Relaxed surfaces of La3Rh2B2N3 (I4/mmm)

Miller indices refer to the conventional cell with roughly a = 3.8 Å, c = 20.3 Å. A slab's termination, or an adsorbate's site, needn't be the most stable one. Unless it was free, the lattice is the bulk crystal's, which may come from another functional.

A (001) slab (4 B, 6 La, 6 N and 4 Rh atoms), relaxed in r2SCAN with the first 9 atoms held:
20
Lattice="3.8471 0 0 0 3.8471 0 0 0 33.3739" pbc="T T F"
Rh 1.924 0 12.881
Rh 0 1.924 12.881
B 0 0 13.971
N 0 0 15.431
La 1.924 1.924 15.371
La 0 0 17.942
N 1.924 1.924 17.942
N 0 0 20.453
La 1.924 1.924 20.514
La 1.924 1.924 7.896
N 0 0 8.022
N 1.924 1.924 10.302
La 0 0 10.418
B 1.924 1.924 11.783
B 0 0 21.915
Rh 1.924 0 23.008
Rh 0 1.924 23.008
B 1.924 1.924 24.11
La 0 0 25.434
N 1.924 1.924 25.558

A (112) slab (8 B, 12 La, 12 N and 8 Rh atoms), relaxed in r2SCAN:
40
Lattice="5.4406 0 0 0 10.4816 0 0 0 25.5829" pbc="T T F"
B 0 5.237 8.154
N 0 6.62 8.282
La 2.72 6.577 8.281
Rh 1.386 3.831 8.86
Rh 4.055 3.831 8.86
La 0 9.017 9.032
N 2.72 8.925 9.101
La 2.72 0.998 9.493
N 0 0.958 9.561
B 0 2.366 9.844
B 2.72 4.572 10.373
N 2.72 5.969 10.803
La 0 5.812 10.88
N 0 8.39 11.36
Rh 1.36 3.11 11.459
Rh 4.08 3.11 11.459
La 2.72 8.366 11.491
N 2.72 0.342 12.061
La 0 0.431 12.169
B 2.72 1.75 12.475
B 0 3.79 13.108
La 2.72 5.109 13.414
N 0 5.198 13.521
Rh 1.36 2.429 14.124
Rh 4.08 2.429 14.124
La 0 7.655 14.092
N 2.72 7.632 14.223
La 2.72 10.209 14.703
N 0 10.052 14.78
B 0 0.968 15.21
B 2.72 3.174 15.739
N 2.72 4.582 16.022
La 0 4.542 16.09
N 0 7.096 16.482
La 2.72 7.004 16.551
Rh 1.334 1.709 16.723
Rh 4.106 1.709 16.723
La 0 9.444 17.302
N 2.72 9.401 17.301
B 2.72 0.303 17.429

A (110) slab (16 B, 24 La, 24 N and 16 Rh atoms), relaxed in r2SCAN:
80
Lattice="5.4406 0 0 0 20.2449 0 0 0 26.5212" pbc="T T F"
Rh 1.36 5.061 7.953
Rh 4.08 5.061 7.953
La 2.72 2.613 9.162
B 0 3.89 9.151
B 2.72 6.233 9.151
La 0 7.509 9.162
N 2.72 12.624 9.186
La 0 12.68 9.197
N 0 17.743 9.186
La 2.72 17.687 9.197
La 0 0.004 9.328
N 0 2.465 9.3
N 2.72 7.658 9.3
La 2.72 10.119 9.328
N 0 10.236 9.444
B 2.72 14 9.37
B 0 16.367 9.37
N 2.72 20.132 9.444
Rh 1.36 15.184 10.441
Rh 4.08 15.184 10.441
Rh 1.36 5.061 10.576
Rh 4.08 5.061 10.576
N 2.72 10.136 11.74
N 0 20.232 11.74
N 0 12.658 11.791
B 0 14.127 11.84
B 2.72 16.241 11.84
N 2.72 17.71 11.791
N 2.72 2.52 11.861
La 0 2.623 11.911
B 2.72 3.988 11.887
B 0 6.134 11.887
La 2.72 7.5 11.911
N 0 7.603 11.861
La 0 10.127 11.869
La 2.72 20.24 11.869
La 2.72 12.712 11.968
La 0 17.656 11.968
Rh 1.36 15.184 13.217
Rh 4.08 15.184 13.217
Rh 1.36 5.061 13.304
Rh 4.08 5.061 13.304
La 2.72 2.589 14.553
La 0 7.533 14.553
La 0 12.745 14.611
B 2.72 14.111 14.634
B 0 16.257 14.634
La 2.72 17.622 14.611
La 0 0.005 14.653
N 0 2.535 14.73
B 0 4.004 14.681
B 2.72 6.118 14.681
N 2.72 7.587 14.73
La 2.72 10.118 14.653
N 2.72 12.642 14.66
N 0 17.725 14.66
N 2.72 0.013 14.781
N 0 10.109 14.781
Rh 1.36 15.184 15.945
Rh 4.08 15.184 15.945
Rh 1.36 5.061 16.081
Rh 4.08 5.061 16.081
N 0 0.113 17.077
N 2.72 10.009 17.077
B 2.72 3.878 17.152
B 0 6.245 17.152
La 0 10.126 17.193
N 0 12.587 17.221
N 2.72 17.78 17.221
La 2.72 20.241 17.193
N 2.72 2.502 17.335
La 0 2.558 17.324
N 0 7.621 17.335
La 2.72 7.565 17.324
La 2.72 12.736 17.359
B 0 14.012 17.37
B 2.72 16.355 17.37
La 0 17.632 17.359
Rh 1.36 15.184 18.568
Rh 4.08 15.184 18.568
